Relaxed point defects in Zr3O3N2 (Cmcm)

Each is one defect in a periodic cell, named by the atoms that it adds and removes. Nearby atoms may have rearranged, and its site needn't be the most stable one. Unless it was free, the lattice is the bulk crystal's, which may come from another functional.

One interstitial N atom (N21O30Zr30, charge -3), loosely relaxed in r2SCAN:
81
Lattice="0 -10.6429 0 0 0 10.6465 -10.1203 -5.3215 0" pbc="T T T"
Zr -8.055 -12.115 0.613
Zr -2.023 -6.79 0.615
Zr -3.984 -12.183 0.658
Zr -6.096 -6.863 0.661
Zr -10.1 -6.757 0.654
N -6.043 -12.779 0.83
N -10.098 -12.693 0.822
N -8.089 -7.481 0.803
N -4.034 -7.458 0.827
N -1.992 -2.157 0.8
O -7.834 -10.159 1.146
O -2.25 -4.835 1.144
O -10.097 -15.379 1.212
O -4.003 -10.168 1.235
O -6.071 -4.847 1.235
Zr -10.1 -13.826 2.658
O -8.067 -13.199 2.658
O -10.106 -9.854 2.67
Zr -8.446 -8.719 2.659
Zr -4.068 -8.579 2.659
O -6.018 -7.865 2.658
O -2.01 -7.878 2.658
N -10.103 -7.353 2.658
Zr -1.649 -3.385 2.659
Zr -6.009 -3.259 2.658
O -4.049 -2.555 2.659
O -10.096 -15.379 4.103
O -4.002 -10.169 4.081
O -6.072 -4.847 4.081
O -7.826 -10.159 4.171
O -2.258 -4.835 4.173
N -6.042 -12.779 4.485
N -10.098 -12.695 4.493
N -8.089 -7.482 4.514
N -4.033 -7.458 4.489
N -1.991 -2.158 4.516
Zr -3.984 -12.183 4.659
Zr -8.054 -12.114 4.702
Zr -6.095 -6.863 4.654
Zr -10.1 -6.756 4.662
Zr -2.023 -6.789 4.7
Zr -10.1 -14.378 5.941
Zr -8.071 -9.072 5.948
Zr -4.027 -9.095 5.923
Zr -6.051 -3.774 5.922
Zr -2.01 -3.753 5.946
N -8.069 -13.791 6.161
N -10.101 -8.475 6.196
N -6.036 -8.474 6.18
N -2.009 -8.469 6.161
N -4.043 -3.153 6.181
O -4.028 -11.082 6.54
O -6.061 -5.76 6.539
O -8.107 -11.083 6.575
O -1.98 -5.762 6.578
O -10.103 -5.692 6.586
O -10.099 -13.283 7.981
O -6.06 -13.302 7.981
Zr -8.07 -12.643 7.981
Zr -4.038 -12.631 7.982
O -4.021 -7.979 7.981
O -8.059 -7.935 7.981
Zr -10.098 -7.298 7.981
Zr -6.038 -7.308 7.982
Zr -2.004 -7.322 7.981
O -2.021 -2.612 7.982
O -8.098 -11.082 9.386
O -4.026 -11.082 9.424
O -6.062 -5.759 9.423
O -1.983 -5.762 9.385
O -10.102 -5.692 9.375
N -8.07 -13.791 9.801
N -10.1 -8.476 9.766
N -6.035 -8.475 9.784
N -2.01 -8.469 9.801
N -4.044 -3.153 9.782
Zr -10.1 -14.379 10.022
Zr -8.07 -9.071 10.016
Zr -4.027 -9.095 10.04
Zr -6.052 -3.774 10.04
Zr -2.01 -3.751 10.017

One interstitial N atom (N21O30Zr30, charge +1, atomic moments summing to 1.4 μB), loosely relaxed in r2SCAN:
81
Lattice="0 -10.6429 0 0 0 10.6465 -10.1203 -5.3215 0" pbc="T T T"
Zr -8.094 -12.197 0.59
Zr -4.041 -12.169 0.599
Zr -10.115 -6.845 0.586
Zr -6.073 -6.846 0.587
Zr -2.026 -6.848 0.601
N -6.064 -12.789 0.817
N -8.094 -7.498 0.783
N -4.061 -7.467 0.823
N -0.002 -7.467 0.818
N -2.006 -2.145 0.824
O -10.104 -15.505 1.213
O -8.092 -10.188 1.207
O -4.037 -10.177 1.212
O -6.075 -4.862 1.213
O -2.023 -4.856 1.212
Zr -8.095 -8.664 2.544
O -8.093 -13.283 2.648
Zr -4.036 -8.627 2.626
Zr -0.013 -8.612 2.639
O -2.024 -7.923 2.633
Zr -6.057 -3.292 2.64
Zr -2.034 -3.306 2.626
O -4.043 -2.602 2.634
O -10.108 -7.983 2.687
O -6.08 -7.982 2.687
N -8.094 -6.406 3.715
O -4.037 -10.162 4.083
O -8.089 -10.132 4.105
O -0.264 -10.123 4.095
O -5.803 -4.803 4.095
O -2.024 -4.839 4.083
N -10.109 -12.763 4.457
N -6.08 -12.764 4.459
N -8.093 -7.388 4.524
N -4.001 -7.446 4.455
N -2.066 -2.124 4.456
Zr -8.094 -12.16 4.678
Zr -4.08 -12.145 4.686
Zr -5.892 -6.785 4.681
Zr -1.989 -6.823 4.687
Zr -0.176 -1.463 4.678
Zr -4.034 -9.118 5.933
Zr -0.023 -9.086 5.927
Zr -6.047 -3.764 5.928
Zr -2.035 -3.796 5.934
Zr -8.094 -9.16 5.962
N -8.095 -13.805 6.13
N -10.114 -8.474 6.105
N -6.074 -8.475 6.108
N -2.029 -8.469 6.152
N -4.04 -3.15 6.152
O -4.065 -11.089 6.542
O -6.055 -5.766 6.523
O -2.011 -5.767 6.542
O -0.021 -0.445 6.523
O -8.099 -11.086 6.562
O -6.067 -13.337 7.97
Zr -8.093 -12.69 7.974
Zr -4.042 -12.661 7.976
O -8.095 -8.03 7.954
O -4.052 -8.01 7.959
O -0.002 -8.015 7.971
Zr -6.066 -7.344 7.957
Zr -2.023 -7.338 7.977
O -2.016 -2.69 7.957
Zr 0.001 -2.022 7.956
O -8.096 -11.123 9.4
O -4.045 -11.103 9.4
O -6.076 -5.789 9.392
O -2.031 -5.781 9.401
O -0.003 -0.467 9.392
N -8.094 -13.833 9.788
N -10.117 -8.501 9.765
N -6.073 -8.501 9.766
N -2.03 -8.496 9.788
N -4.039 -3.174 9.788
Zr -8.095 -9.126 9.963
Zr -4.051 -9.117 10.003
Zr -0.007 -9.118 10.013
Zr -6.062 -3.797 10.012
Zr -2.017 -3.796 10.004

One interstitial N atom (N21O30Zr30, charge +3), loosely relaxed in r2SCAN:
81
Lattice="0 -10.6429 0 0 0 10.6465 -10.1203 -5.3215 0" pbc="T T T"
Zr -8.389 -12.125 0.607
Zr -3.755 -12.125 0.604
Zr -6.073 -6.856 0.603
Zr -10.049 -6.824 0.577
Zr -2.092 -6.823 0.576
N -8.08 -7.456 0.818
N -4.063 -7.457 0.814
N -0.082 -7.453 0.799
N -1.941 -2.128 0.804
O -6.066 -4.727 1.086
O -0.007 -10.166 1.173
O -8.349 -10.139 1.19
O -3.8 -10.139 1.192
O -2.013 -4.843 1.174
N -6.066 -11.758 1.545
N -6.075 -10.686 1.893
O -8.035 -13.3 2.482
O -4.109 -2.662 2.484
Zr -4.028 -8.601 2.65
O -6.069 -7.885 2.639
O -2.013 -7.95 2.637
O -0.008 -2.628 2.638
Zr -0.021 -8.662 2.653
Zr -8.114 -8.601 2.651
Zr -2.004 -3.34 2.655
Zr -6.073 -3.47 2.763
O -8.041 -10.207 4.045
O -4.09 -10.207 4.046
O -10.099 -15.522 4.053
O -6.072 -4.917 4.066
O -2.031 -4.879 4.053
N -6.072 -12.86 4.445
N -10.077 -12.816 4.43
N -2.068 -2.173 4.431
N -8.116 -7.49 4.472
N -4.026 -7.489 4.471
Zr -8.087 -12.185 4.704
Zr -4.058 -12.184 4.705
Zr -6.071 -6.927 4.699
Zr -1.999 -6.872 4.676
Zr -0.024 -1.551 4.675
Zr -10.097 -14.471 5.916
Zr -8.123 -9.141 5.906
Zr -4.022 -9.141 5.906
Zr -2.047 -3.827 5.915
Zr -6.072 -3.836 5.97
N -6.073 -8.555 6.122
N -1.993 -8.519 6.133
N -0.031 -3.198 6.132
N -8.082 -13.837 6.163
N -4.062 -3.194 6.163
O -8.099 -11.133 6.526
O -4.057 -11.132 6.526
O -6.076 -5.832 6.527
O -2.007 -5.807 6.515
O -0.029 -0.485 6.515
O -8.109 -8.059 7.946
O -4.036 -8.059 7.948
Zr -6.073 -7.435 7.926
Zr -2.014 -7.364 7.935
Zr -0.01 -2.042 7.934
O -10.082 -13.364 7.992
O -6.072 -13.387 7.951
Zr -8.091 -12.655 7.969
Zr -4.048 -12.656 7.966
O -2.061 -2.718 7.989
O -6.074 -5.845 9.321
O -8.151 -11.093 9.397
O -3.995 -11.094 9.398
O -10.047 -5.778 9.365
O -2.101 -5.779 9.366
N -6.074 -8.509 9.812
N -2.006 -8.492 9.772
Zr -6.071 -3.953 9.809
N -0.019 -3.168 9.769
N -8.004 -13.748 9.904
N -4.135 -3.106 9.899
Zr -8.128 -9.104 9.981
Zr -4.019 -9.105 9.98
Zr -0.018 -9.141 9.965
Zr -2.007 -3.819 9.968

One interstitial N atom (N21O30Zr30, charge -2, atomic moments summing to 0.7 μB), loosely relaxed in r2SCAN:
81
Lattice="0 -10.6429 0 0 0 10.6465 -10.1203 -5.3215 0" pbc="T T T"
Zr -8.053 -12.124 0.614
Zr -2.026 -6.803 0.614
Zr -10.094 -6.744 0.601
Zr -3.993 -12.18 0.67
Zr -6.087 -6.857 0.669
N -6.035 -12.777 0.829
N -10.1 -12.693 0.822
N -8.112 -7.489 0.846
N -4.042 -7.457 0.828
N -1.96 -2.162 0.852
O -7.81 -10.165 1.149
O -2.26 -4.843 1.15
O -10.093 -15.375 1.198
O -3.996 -10.169 1.235
O -6.071 -4.847 1.232
Zr -10.101 -13.835 2.658
O -8.066 -13.2 2.658
O -10.099 -9.841 2.663
Zr -8.419 -8.763 2.656
Zr -4.067 -8.586 2.658
O -6.021 -7.872 2.657
O -2.013 -7.881 2.658
N -10.104 -7.278 2.658
Zr -1.661 -3.439 2.661
Zr -6.011 -3.263 2.659
O -4.054 -2.557 2.659
O -10.101 -15.375 4.117
O -3.996 -10.169 4.084
O -6.074 -4.847 4.083
O -7.81 -10.165 4.166
O -2.264 -4.844 4.169
N -6.036 -12.778 4.488
N -10.1 -12.694 4.493
N -8.12 -7.485 4.462
N -4.043 -7.456 4.488
N -1.968 -2.166 4.472
Zr -3.993 -12.179 4.65
Zr -6.088 -6.858 4.643
Zr -8.053 -12.123 4.702
Zr -2.027 -6.802 4.701
Zr -10.107 -6.744 4.715
Zr -10.1 -14.366 5.946
Zr -8.074 -9.082 5.944
Zr -4.035 -9.094 5.927
Zr -6.046 -3.773 5.928
Zr -2.01 -3.761 5.948
N -8.064 -13.786 6.163
N -10.102 -8.472 6.19
N -6.054 -8.463 6.162
N -2.017 -8.466 6.164
N -4.03 -3.143 6.168
O -4.028 -11.081 6.539
O -6.063 -5.76 6.535
O -8.11 -11.076 6.572
O -1.98 -5.757 6.573
O -10.104 -5.686 6.6
O -10.1 -13.272 7.981
O -6.046 -13.306 7.984
Zr -8.067 -12.64 7.982
Zr -4.029 -12.623 7.983
O -8.065 -7.951 7.98
O -4.035 -7.983 7.979
Zr -10.098 -7.299 7.982
Zr -6.048 -7.302 7.98
Zr -2.01 -7.318 7.981
O -2.015 -2.627 7.983
O -8.108 -11.078 9.39
O -4.026 -11.082 9.428
O -6.065 -5.759 9.425
O -1.981 -5.755 9.39
O -10.1 -5.686 9.361
N -8.064 -13.787 9.8
N -10.099 -8.472 9.773
N -6.05 -8.464 9.795
N -2.016 -8.465 9.799
N -4.026 -3.142 9.801
Zr -10.1 -14.366 10.017
Zr -8.069 -9.082 10.015
Zr -4.034 -9.094 10.036
Zr -6.045 -3.773 10.036
Zr -2.006 -3.76 10.019

One interstitial N atom (N21O30Zr30, charge +2, atomic moments summing to 0.7 μB), loosely relaxed in r2SCAN:
81
Lattice="0 -10.6429 0 0 0 10.6465 -10.1203 -5.3215 0" pbc="T T T"
Zr -8.093 -12.235 0.571
Zr -4.035 -12.18 0.6
Zr -2.033 -6.859 0.601
Zr -10.119 -6.849 0.586
Zr -6.072 -6.849 0.587
N -6.06 -12.799 0.808
N -8.095 -7.51 0.812
N -4.074 -7.477 0.833
N -0.006 -7.477 0.807
N -1.995 -2.155 0.833
O -10.102 -15.513 1.215
O -8.094 -10.222 1.187
O -4.046 -10.188 1.213
O -6.08 -4.87 1.215
O -2.013 -4.867 1.214
Zr -8.097 -8.757 2.482
O -8.093 -13.267 2.64
Zr -4.032 -8.645 2.622
Zr -0.012 -8.609 2.629
O -2.023 -7.937 2.629
Zr -6.058 -3.289 2.63
Zr -2.039 -3.324 2.623
O -4.045 -2.615 2.63
O -10.08 -7.992 2.735
O -6.109 -7.99 2.735
N -8.095 -6.231 3.703
O -4.035 -10.166 4.088
O -8.086 -10.05 4.148
O -0.24 -10.119 4.095
O -5.816 -4.797 4.095
O -2.026 -4.844 4.089
N -10.1 -12.758 4.451
N -6.088 -12.76 4.453
N -3.972 -7.46 4.454
N -8.092 -7.135 4.491
N -2.097 -2.138 4.456
Zr -8.094 -12.156 4.68
Zr -4.099 -12.145 4.686
Zr -5.814 -6.776 4.678
Zr -1.969 -6.824 4.687
Zr -0.255 -1.455 4.676
Zr -4.027 -9.129 5.942
Zr -0.023 -9.083 5.932
Zr -6.047 -3.761 5.933
Zr -2.042 -3.807 5.943
Zr -8.093 -9.184 6.032
N -8.096 -13.789 6.118
N -10.096 -8.451 6.078
N -6.09 -8.452 6.083
N -2.028 -8.475 6.151
N -4.041 -3.156 6.152
O -4.085 -11.094 6.545
O -6.03 -5.76 6.524
O -1.993 -5.772 6.545
O -0.049 -0.439 6.525
O -8.098 -11.086 6.578
O -2.01 -2.701 7.949
O -6.066 -13.348 7.972
Zr -8.093 -12.706 7.984
Zr -4.042 -12.667 7.98
O -8.095 -8.031 7.955
O -4.058 -8.021 7.952
O -0.004 -8.026 7.972
Zr -6.055 -7.335 7.957
Zr -2.024 -7.344 7.98
Zr -0.01 -2.013 7.955
O -8.095 -11.128 9.389
O -4.041 -11.111 9.401
O -6.071 -5.797 9.398
O -2.036 -5.79 9.403
O -0.007 -0.476 9.397
N -8.095 -13.849 9.785
N -10.11 -8.503 9.762
N -6.079 -8.504 9.762
N -2.039 -8.505 9.789
N -4.029 -3.184 9.788
Zr -8.094 -9.133 9.933
Zr -4.057 -9.129 10.003
Zr -0.02 -9.127 10.008
Zr -6.049 -3.806 10.008
Zr -2.01 -3.808 10.004

One interstitial N atom (N41O60Zr60, charge -1), loosely relaxed in r2SCAN:
161
Lattice="8.0963 10.6429 0 -8.0963 0 -10.6465 -4.0481 10.6429 10.6465" pbc="T T T"
N -2.025 8.503 -9.8
O 0.005 11.1 -9.411
Zr -8.096 2.024 -7.98
O -6.072 2.688 -7.982
Zr -2.024 7.357 -7.978
O -4.037 8.02 -7.975
O -0.002 8.015 -7.979
O -2.024 5.783 -6.554
O -4.051 11.106 -6.552
O -0.001 11.102 -6.551
O -6.048 5.776 -6.544
N -8.097 3.177 -6.162
N -4.049 3.176 -6.162
N -6.069 8.494 -6.155
N -2.023 8.5 -6.151
Zr -6.071 3.792 -5.938
Zr -2.023 3.792 -5.942
Zr -4.051 9.116 -5.923
Zr 0.001 9.113 -5.921
Zr -2.024 14.446 -5.937
Zr -4.047 1.52 -4.711
Zr -6.067 6.849 -4.699
Zr -2.023 6.841 -4.699
Zr -4.048 12.164 -4.704
Zr -0.001 12.162 -4.704
N -2.02 2.127 -4.494
N -8.087 7.45 -4.464
N -4.043 7.463 -4.471
N 0.001 7.458 -4.472
N -2.024 12.773 -4.48
N 2.025 12.78 -4.484
O -2.02 4.845 -4.092
O -6.069 4.854 -4.091
O -4.059 10.181 -4.079
O 0.009 10.177 -4.079
O 4.049 10.177 -4.091
O -2.023 15.478 -4.081
O -4.042 2.619 -2.67
Zr -2.018 3.268 -2.668
O -2.02 7.923 -2.666
O -10.12 7.951 -2.652
O -6.069 7.967 -2.659
O 2.026 7.954 -2.664
Zr -8.09 8.612 -2.658
Zr 4.042 8.61 -2.656
O -4.052 13.274 -2.664
O 0.006 13.271 -2.665
Zr -6.078 13.938 -2.669
Zr -2.022 13.919 -2.654
Zr 2.032 13.936 -2.666
Zr -4.033 8.603 -2.633
Zr -0.008 8.598 -2.632
O -2.022 4.821 -1.245
O -6.069 4.86 -1.234
O 2.023 4.851 -1.233
O -8.081 10.182 -1.229
O -3.949 10.176 -1.199
O -0.094 10.172 -1.199
O 4.027 10.177 -1.228
O -6.081 15.508 -1.234
O -2.02 15.497 -1.232
N -4.06 7.435 -0.855
N 0.016 7.431 -0.853
N -6.084 12.8 -0.853
N 2.034 12.793 -0.855
N -2.021 2.115 -0.846
N -8.096 7.47 -0.834
N 4.046 7.469 -0.834
N -2.024 12.776 -0.829
N -4.049 18.101 -0.836
Zr 0.005 1.514 -0.616
Zr -2.023 6.794 -0.601
Zr 2.011 6.848 -0.605
Zr -6.058 6.856 -0.608
Zr -8.096 12.167 -0.617
Zr -4.075 12.178 -0.617
Zr 0.026 12.174 -0.616
Zr 4.048 12.162 -0.616
Zr -6.078 17.498 -0.612
Zr -2.02 17.491 -0.611
Zr -2.022 3.775 0.619
Zr 2.021 3.79 0.612
Zr -8.089 9.118 0.621
Zr 4.037 9.116 0.626
Zr -6.079 14.447 0.613
Zr -2.023 14.43 0.612
Zr 2.03 14.441 0.612
Zr -4.048 19.752 0.619
N -2.023 8.39 0.713
Zr -4.023 9.162 0.666
Zr -0.023 9.159 0.668
N 0.002 3.164 0.84
N -8.101 13.822 0.839
N -4.053 13.839 0.837
N 0.005 13.834 0.836
N 4.05 13.812 0.838
N -2.025 19.141 0.844
N -6.069 8.51 0.858
N 2.02 8.504 0.859
O -2.023 5.735 1.238
O 2.041 5.772 1.235
O -8.108 11.111 1.232
O 4.057 11.107 1.234
O -4.344 11.166 1.205
O 0.296 11.163 1.206
O -6.08 16.431 1.235
O -2.022 16.424 1.233
O 2.011 16.422 1.233
N -2.024 9.409 1.694
Zr -4.066 12.663 2.646
Zr 0.015 12.66 2.647
Zr -6.083 7.338 2.663
Zr 2.035 7.334 2.668
Zr -2.024 7.367 2.662
O -4.073 7.916 2.681
O 0.025 7.916 2.681
Zr -8.096 12.674 2.66
Zr 4.045 12.672 2.664
O -2.025 13.301 2.65
O 6.072 13.321 2.663
O -6.081 13.36 2.662
O 2.03 13.357 2.666
Zr -2.029 17.992 2.663
O -0.014 18.66 2.668
O -2.023 5.79 4.117
O -8.097 11.103 4.088
O -4.043 11.094 4.083
O 0.002 11.096 4.087
O -2.027 16.42 4.091
O 2.001 16.42 4.1
N -6.076 8.495 4.488
N -4.05 13.815 4.475
N 0.001 13.814 4.476
N 4.051 13.821 4.487
N -2.027 19.137 4.49
N -2.024 8.48 4.561
Zr -4.032 9.098 4.706
Zr -0.016 9.1 4.708
Zr -2.024 14.425 4.697
Zr 2.022 14.435 4.706
Zr 0 19.754 4.71
Zr -4.044 12.156 5.926
Zr 0 12.16 5.929
Zr -2.027 17.485 5.943
Zr 2.021 17.49 5.941
Zr -2.022 6.84 5.963
N -2.023 12.777 6.156
N 2.022 12.781 6.162
N -0.004 18.103 6.168
N 4.039 18.091 6.18
O -2.025 15.49 6.549
O -4.044 10.17 6.553
O -0.004 10.174 6.552
O 2.019 15.498 6.555
O -4.044 13.254 7.981
O -0.004 13.271 7.978
Zr -2.025 13.928 7.98
O 2.02 18.596 7.991
Zr 4.047 19.248 7.986
O -4.045 10.172 9.418
N -2.021 12.778 9.802

One interstitial N atom (N41O60Zr60, atomic moments summing to 0.7 μB), loosely relaxed in r2SCAN:
161
Lattice="8.0963 10.6429 0 -8.0963 0 -10.6465 -4.0481 10.6429 10.6465" pbc="T T T"
N -2.021 8.508 -9.796
O 0.005 11.11 -9.411
Zr -8.093 2.029 -7.978
O -6.071 2.695 -7.98
Zr -2.022 7.359 -7.975
O -4.041 8.016 -7.97
O 0 8.021 -7.975
O -6.059 5.782 -6.544
O -2.021 5.79 -6.548
O -4.052 11.108 -6.547
O 0.004 11.106 -6.546
N -8.093 3.175 -6.155
N -4.046 3.18 -6.16
N -6.078 8.5 -6.159
N -2.023 8.506 -6.148
Zr -6.067 3.793 -5.935
Zr -2.021 3.799 -5.942
Zr -4.049 9.119 -5.926
Zr 0.004 9.118 -5.923
Zr -2.022 14.413 -5.916
Zr -4.044 1.525 -4.708
Zr -6.068 6.849 -4.696
Zr -2.022 6.847 -4.699
Zr -4.054 12.165 -4.697
Zr 0.01 12.164 -4.696
N -2.018 2.138 -4.487
N -8.092 7.456 -4.467
N -4.046 7.468 -4.47
N 0.002 7.463 -4.469
N -2.021 12.773 -4.47
N 2.03 12.785 -4.478
O -6.066 4.861 -4.09
O -2.019 4.855 -4.089
O -4.061 10.181 -4.077
O 0.015 10.18 -4.075
O 4.051 10.18 -4.091
O -2.021 15.485 -4.081
O -4.036 2.63 -2.666
Zr -2.015 3.284 -2.674
O -10.119 7.946 -2.657
O -2.02 7.931 -2.652
O -6.07 7.964 -2.656
O 2.031 7.957 -2.658
Zr -8.09 8.616 -2.653
Zr 4.049 8.619 -2.656
O -4.052 13.276 -2.66
O 0.01 13.275 -2.658
Zr -6.079 13.944 -2.665
Zr 2.036 13.943 -2.663
Zr -4.04 8.61 -2.638
Zr 0.001 8.607 -2.638
Zr -2.021 13.92 -2.639
O -6.063 4.868 -1.231
O -2.018 4.863 -1.242
O 2.026 4.86 -1.232
O -8.092 10.183 -1.228
O -3.981 10.178 -1.198
O -0.06 10.175 -1.197
O 4.047 10.187 -1.226
O -6.081 15.513 -1.232
O -2.021 15.498 -1.228
N -6.087 12.807 -0.852
N -2.017 2.156 -0.837
N -8.098 7.47 -0.833
N -4.057 7.453 -0.843
N 0.016 7.451 -0.842
N 4.052 7.476 -0.833
N -2.021 12.773 -0.823
N 2.046 12.804 -0.849
N -4.046 18.111 -0.834
Zr 0.004 1.529 -0.612
Zr -2.021 6.809 -0.633
Zr 2.025 6.847 -0.611
Zr -6.067 6.852 -0.612
Zr -8.1 12.174 -0.615
Zr -4.08 12.184 -0.615
Zr 0.037 12.181 -0.614
Zr 4.059 12.176 -0.612
Zr -6.074 17.499 -0.611
Zr -2.022 17.49 -0.605
Zr -2.018 3.792 0.625
Zr 2.026 3.797 0.617
Zr -8.103 9.123 0.625
Zr 4.055 9.126 0.626
Zr -2.022 14.43 0.618
Zr 2.033 14.447 0.618
Zr -6.078 14.453 0.617
Zr -4.046 19.763 0.623
Zr -4.093 9.162 0.662
Zr 0.049 9.161 0.662
N 0.003 3.181 0.848
N -2.023 8.488 0.75
N -8.099 13.825 0.842
N -4.052 13.84 0.839
N 0.007 13.837 0.839
N 4.056 13.828 0.847
N -2.026 19.144 0.849
N -6.083 8.51 0.861
N 2.037 8.506 0.863
O -2.02 5.798 1.223
O 2.042 5.782 1.236
O -8.114 11.113 1.232
O 4.069 11.116 1.236
O -4.368 11.169 1.204
O 0.324 11.167 1.205
O -6.076 16.438 1.237
O -2.024 16.427 1.236
O 2.016 16.43 1.235
N -2.02 9.543 1.575
Zr -4.068 12.666 2.647
Zr 0.02 12.664 2.649
Zr -6.08 7.339 2.67
Zr 2.035 7.337 2.672
O -4.038 7.941 2.656
O -0.007 7.939 2.658
Zr -8.095 12.676 2.662
Zr 4.049 12.677 2.667
O -2.023 13.303 2.651
O 6.075 13.338 2.669
O -6.081 13.367 2.666
O 2.036 13.365 2.668
Zr -2.028 17.992 2.668
O -0.007 18.652 2.672
Zr -2.023 7.293 2.752
O -2.023 5.772 4.11
O -8.091 11.106 4.091
O -4.033 11.098 4.083
O -0.008 11.098 4.086
O -2.027 16.425 4.095
O 2.016 16.426 4.1
N -6.064 8.501 4.484
N -2.023 8.466 4.528
N -4.05 13.817 4.475
N 0.003 13.817 4.477
N 4.051 13.819 4.494
N -2.023 19.142 4.492
Zr -4.044 9.113 4.711
Zr -0.002 9.112 4.712
Zr -2.024 14.43 4.697
Zr 2.023 14.437 4.708
Zr 0.001 19.759 4.71
Zr -4.042 12.165 5.927
Zr -0.002 12.166 5.931
Zr -2.023 17.488 5.946
Zr 2.024 17.491 5.946
Zr -2.022 6.838 5.992
N -2.023 12.783 6.157
N 2.021 12.785 6.165
N 0.003 18.108 6.168
N 4.047 18.099 6.178
O -2.022 15.496 6.55
O -4.045 10.174 6.55
O -0.001 10.176 6.551
O 2.02 15.505 6.555
O -4.043 13.263 7.981
O -0.005 13.273 7.977
Zr -2.023 13.936 7.98
O 2.025 18.6 7.991
Zr 4.046 19.258 7.992
O -4.049 10.183 9.419
N -2.025 12.789 9.806
